Relaxed structures: F-43m ZnSe(110) on F-43m AlAs(110)

1 cell of ZnSe(110) on 1 of AlAs(110), with [1-10] along [1-10]; the film is strained by +0.4% and +0.4% in the plane and −0.2% along its normal. The learned potential PET-MAD placed the film on the substrate, for up to three pairs of terminations. DFT then relaxed up to 6 Å on each side of the interface, with the rest of the substrate held and the rest of the film rigid, and the same atoms of each slab alone.

The strained slab of F-43m ZnSe(110) alone (10 Se and 10 Zn atoms), relaxed in r2SCAN+rVV10:
20
Lattice="4.0073 0 0 0 5.6672 0 0 0 32" pbc="T T F"
Se 4.006 1.147 6.896
Zn 2.001 2.269 7.521
Zn 0.002 5.526 8.957
Se 2.004 4.107 9.051
Se 0 1.254 11.006
Zn 2.006 2.673 11.046
Se 2.004 4.106 13.011
Zn 0 5.516 13.012
Se 0 1.272 15.004
Zn 2.004 2.682 15.004
Se 2.004 4.106 16.996
Zn 0 5.516 16.996
Se 0 1.272 18.988
Zn 2.004 2.682 18.988
Se 2.004 4.088 20.995
Zn 0.002 5.507 20.953
Se 0 1.274 22.949
Zn 2.006 2.693 23.042
Zn 4.005 5.104 24.479
Se 2.002 3.981 25.104
